Relaxed crystal structures

Li2FeSiO4 (P21/c), relaxed in r2SCAN+U:
{"group": "P2_1/c", "cell": {"a": 8.213, "b": 5.013, "c": 10.598, "beta": 130.09}, "sites": [["Li", "4e", 0.0016, 0.1921, 0.0863], ["Li", "4e", 0.4949, 0.2083, 0.3286], ["Fe", "4e", 0.2497, 0.2001, 0.4608], ["Si", "4e", 0.2493, 0.6914, 0.2913], ["O", "4e", 0.0333, 0.7016, 0.6132], ["O", "4e", 0.2481, 0.7154, 0.9388], ["O", "4e", 0.252, 0.1346, 0.7857], ["O", "4e", 0.4582, 0.6897, 0.8222]]}

Li3Fe2SbO6 (Cm), relaxed in r2SCAN+U:
{"group": "Cm", "cell": {"a": 5.352, "b": 9.094, "c": 5.219, "beta": 111.16}, "sites": [["Li", "2a", 0, 0, 0], ["Li", "4b", 0.0248, 0.3291, 0.982], ["Fe", "4b", 0.0207, 0.1665, 0.4871], ["Sb", "2a", 0.5255, 0, 0.4812], ["O", "2a", 0.2841, 0, 0.6986], ["O", "2a", 0.7508, 0, 0.2502], ["O", "4b", 0.2613, 0.347, 0.7257], ["O", "4b", 0.298, 0.1599, 0.2483]]}

Li2FeIn2O5 (Cm), relaxed in r2SCAN+U:
{"group": "Cm", "cell": {"a": 10.304, "b": 3.178, "c": 7.655, "beta": 121.23}, "sites": [["Fe", "2a", 0, 0, 0], ["In", "2a", 0.1943, 0, 0.815], ["Li", "2a", 0.3952, 0, 0.589], ["In", "2a", 0.5956, 0, 0.3977], ["Li", "2a", 0.7973, 0, 0.2164], ["O", "2a", 0.1891, 0, 0.3005], ["O", "2a", 0.3999, 0, 0.0992], ["O", "2a", 0.5929, 0, 0.8967], ["O", "2a", 0.7928, 0, 0.7132], ["O", "2a", 0.0022, 0, 0.5009]]}

Li2FeO3 (C2/m), relaxed in r2SCAN+U:
{"group": "C2/m", "cell": {"a": 5.202, "b": 8.362, "c": 5.172, "beta": 113.7}, "sites": [["Fe", "4g", 0, 0.1708, 0], ["Li", "2b", 0, 0.5, 0], ["Li", "2c", 0, 0, 0.5], ["Li", "4h", 0, 0.6649, 0.5], ["O", "4i", 0.2091, 0, 0.2317], ["O", "8j", 0.239, 0.3207, 0.2277]]}

Li2FeO3 (C2/m), relaxed in r2SCANh:
{"group": "C2/m", "cell": {"a": 5.204, "b": 8.282, "c": 5.168, "beta": 114.27}, "sites": [["Fe", "4g", 0, 0.1713, 0], ["Li", "2b", 0, 0.5, 0], ["Li", "2c", 0, 0, 0.5], ["Li", "4h", 0, 0.6641, 0.5], ["O", "4i", 0.2077, 0, 0.2304], ["O", "8j", 0.238, 0.3199, 0.2265]]}

Li2CuFeO4 (P2/c), relaxed in r2SCAN+U:
{"group": "P2/c", "cell": {"a": 5.322, "b": 5.6, "c": 5.384, "beta": 116.01}, "sites": [["Fe", "2e", 0, 0.1293, 0.25], ["Cu", "2e", 0, 0.6241, 0.25], ["Li", "2f", 0.5, 0.3772, 0.25], ["Li", "2f", 0.5, 0.8723, 0.25], ["O", "4g", 0.2454, 0.3614, 0.4576], ["O", "4g", 0.2219, 0.8886, 0.4865]]}

Li2CuFeO4 (I-4m2), relaxed in r2SCAN+U:
{"group": "I-4m2", "cell": {"a": 4.037, "c": 8.486}, "sites": [["Li", "2a", 0, 0, 0], ["Li", "2c", 0, 0.5, 0.25], ["Cu", "2b", 0, 0, 0.5], ["Fe", "2d", 0, 0.5, 0.75], ["O", "4e", 0, 0, 0.2715], ["O", "4f", 0, 0.5, 0.5142]]}

Li2MgFeO4 (C2221), relaxed in r2SCAN+U:
{"group": "C222_1", "cell": {"a": 8.426, "b": 5.751, "c": 5.751}, "sites": [["Fe", "4a", 0.2477, 0, 0], ["Li", "4a", 0.7541, 0, 0], ["Mg", "4b", 0, 0.2491, 0.25], ["Li", "4b", 0, 0.7447, 0.25], ["O", "4a", 0.0285, 0, 0], ["O", "4a", 0.4672, 0, 0], ["O", "8c", 0.2436, 0.234, 0.2337]]}

Li5Fe2AlO8 (C2), relaxed in r2SCAN+U:
{"group": "C2", "cell": {"a": 8.133, "b": 5.687, "c": 5.701, "beta": 89.42}, "sites": [["Al", "2a", 0, 0.25, 0], ["Li", "2a", 0, 0.7482, 0], ["Li", "2b", 0, 0.761, 0.5], ["Li", "2b", 0, 0.2597, 0.5], ["Fe", "4c", 0.2478, 0.0058, 0.7393], ["Li", "4c", 0.7511, 0.0049, 0.746], ["O", "4c", 0.0211, 0.0142, 0.7636], ["O", "4c", 0.4739, 0.988, 0.7671], ["O", "4c", 0.2329, 0.2397, 0.9837], ["O", "4c", 0.2446, 0.7683, 0.5131]]}

Li5Fe3O8 (C2), relaxed in r2SCAN+U:
{"group": "C2", "cell": {"a": 8.328, "b": 5.746, "c": 5.759, "beta": 89.69}, "sites": [["Fe", "2a", 0, 0.25, 0], ["Li", "2a", 0, 0.7478, 0], ["Li", "2b", 0, 0.7595, 0.5], ["Li", "2b", 0, 0.2589, 0.5], ["Fe", "4c", 0.249, 0.0097, 0.7322], ["Li", "4c", 0.7518, 0.0045, 0.748], ["O", "4c", 0.0278, 0.0062, 0.7548], ["O", "4c", 0.4687, 0.9941, 0.7575], ["O", "4c", 0.2419, 0.2331, 0.978], ["O", "4c", 0.2471, 0.7682, 0.5135]]}

Li5Fe3O8 (C222), relaxed in r2SCAN+U:
{"group": "C222", "cell": {"a": 5.709, "b": 8.346, "c": 5.752}, "sites": [["Li", "2a", 0, 0, 0], ["Li", "2b", 0, 0.5, 0], ["Li", "2c", 0.5, 0, 0.5], ["Li", "4k", 0.25, 0.25, 0.7515], ["Fe", "2d", 0, 0, 0.5], ["Fe", "4k", 0.25, 0.25, 0.2278], ["O", "4g", 0, 0.2624, 0], ["O", "4h", 0, 0.2251, 0.5], ["O", "8l", 0.2328, 0.0127, 0.2718]]}

Li2MgFeO4 (P2/c), relaxed in r2SCAN+U:
{"group": "P2/c", "cell": {"a": 5.578, "b": 5.57, "c": 5.31, "beta": 121.86}, "sites": [["Fe", "2e", 0, 0.8736, 0.25], ["Li", "2e", 0, 0.3756, 0.25], ["Mg", "2f", 0.5, 0.375, 0.25], ["Li", "2f", 0.5, 0.8745, 0.25], ["O", "4g", 0.7776, 0.1116, 0.2766], ["O", "4g", 0.2578, 0.6378, 0.2939]]}

Li2MgFeO4 (Pmn21), relaxed in r2SCAN+U:
{"group": "Pmn2_1", "cell": {"a": 6.679, "b": 5.33, "c": 4.841}, "sites": [["Li", "4b", 0.2459, 0.3321, 0.99], ["Mg", "2a", 0.5, 0.8441, 0.9868], ["Fe", "2a", 0, 0.8118, -0.0041], ["O", "4b", 0.2402, 0.692, 0.9033], ["O", "2a", 0, 0.1425, 0.8931], ["O", "2a", 0.5, 0.2031, 0.869]]}
